Relaxed crystal structures

Th4SbTe3 (P4/mmm), relaxed in r2SCAN+rVV10:
{"group": "P4/mmm", "cell": {"a": 3.846, "c": 15.384}, "sites": [["Th", "2g", 0, 0, 0.1213], ["Th", "2g", 0, 0, 0.3745], ["Sb", "1c", 0.5, 0.5, 0], ["Te", "1d", 0.5, 0.5, 0.5], ["Te", "2h", 0.5, 0.5, 0.2514]]}

PtSbTe (P213), relaxed in r2SCAN+rVV10:
{"group": "P2_13", "cell": {"a": 6.572}, "sites": [["Pt", "4a", 0.0056, 0.0056, 0.0056], ["Sb", "4a", 0.6277, 0.6277, 0.6277], ["Te", "4a", 0.3734, 0.3734, 0.3734]]}

La4SbTe7 (P-4m2), relaxed in r2SCAN+rVV10:
{"group": "P-4m2", "cell": {"a": 4.504, "c": 18.696}, "sites": [["La", "2g", 0, 0.5, 0.1388], ["La", "2g", 0, 0.5, 0.6362], ["Sb", "1a", 0, 0, 0], ["Te", "1b", 0.5, 0.5, 0], ["Te", "1c", 0.5, 0.5, 0.5], ["Te", "1d", 0, 0, 0.5], ["Te", "2g", 0, 0.5, 0.3176], ["Te", "2g", 0, 0.5, 0.8142]]}

La4SbTe7 (P-4m2), relaxed in PBEsol:
{"group": "P-4m2", "cell": {"a": 4.453, "c": 18.45}, "sites": [["La", "2g", 0, 0.5, 0.1381], ["La", "2g", 0, 0.5, 0.6368], ["Sb", "1a", 0, 0, 0], ["Te", "1b", 0.5, 0.5, 0], ["Te", "1c", 0.5, 0.5, 0.5], ["Te", "1d", 0, 0, 0.5], ["Te", "2g", 0, 0.5, 0.3177], ["Te", "2g", 0, 0.5, 0.815]]}

CoSbTe (P2/m), relaxed in r2SCAN+rVV10:
{"group": "P2/m", "cell": {"a": 5.269, "b": 3.794, "c": 6.211, "beta": 90.94}, "sites": [["Co", "1a", 0, 0, 0], ["Co", "1h", 0.5, 0.5, 0.5], ["Sb", "2m", 0.2179, 0, 0.6362], ["Te", "2n", 0.2784, 0.5, 0.1432]]}

YSbTe (P4/nmm), relaxed in r2SCAN+rVV10:
{"group": "P4/nmm", "origin": 2, "cell": {"a": 4.249, "c": 9.282}, "sites": [["Y", "2c", 0.25, 0.25, 0.2767], ["Sb", "2a", 0.75, 0.25, 0], ["Te", "2c", 0.25, 0.25, 0.6234]]}

PdSbTe (P213), relaxed in r2SCAN+rVV10:
{"group": "P2_13", "cell": {"a": 6.577}, "sites": [["Pd", "4a", 0.2456, 0.2456, 0.2456], ["Sb", "4a", 0.6234, 0.6234, 0.6234], ["Te", "4a", 0.8757, 0.8757, 0.8757]]}

AgSbTe2 (P4/mmm), relaxed in r2SCAN+rVV10:
{"group": "P4/mmm", "cell": {"a": 4.294, "c": 6.012}, "sites": [["Ag", "1a", 0, 0, 0], ["Sb", "1d", 0.5, 0.5, 0.5], ["Te", "1b", 0, 0, 0.5], ["Te", "1c", 0.5, 0.5, 0]]}

In3SbTe2 (Immm), relaxed in r2SCAN+rVV10:
{"group": "Immm", "cell": {"a": 4.344, "b": 6.1, "c": 13.062}, "sites": [["In", "2a", 0, 0, 0], ["In", "4i", 0, 0, 0.3413], ["Sb", "2d", 0.5, 0, 0.5], ["Te", "4j", 0.5, 0, 0.1718]]}

Sn3SbTe2 (Immm), relaxed in r2SCAN+rVV10:
{"group": "Immm", "cell": {"a": 4.409, "b": 6.19, "c": 13.308}, "sites": [["Sn", "2a", 0, 0, 0], ["Sn", "4i", 0, 0, 0.3424], ["Sb", "2d", 0.5, 0, 0.5], ["Te", "4j", 0.5, 0, 0.1672]]}
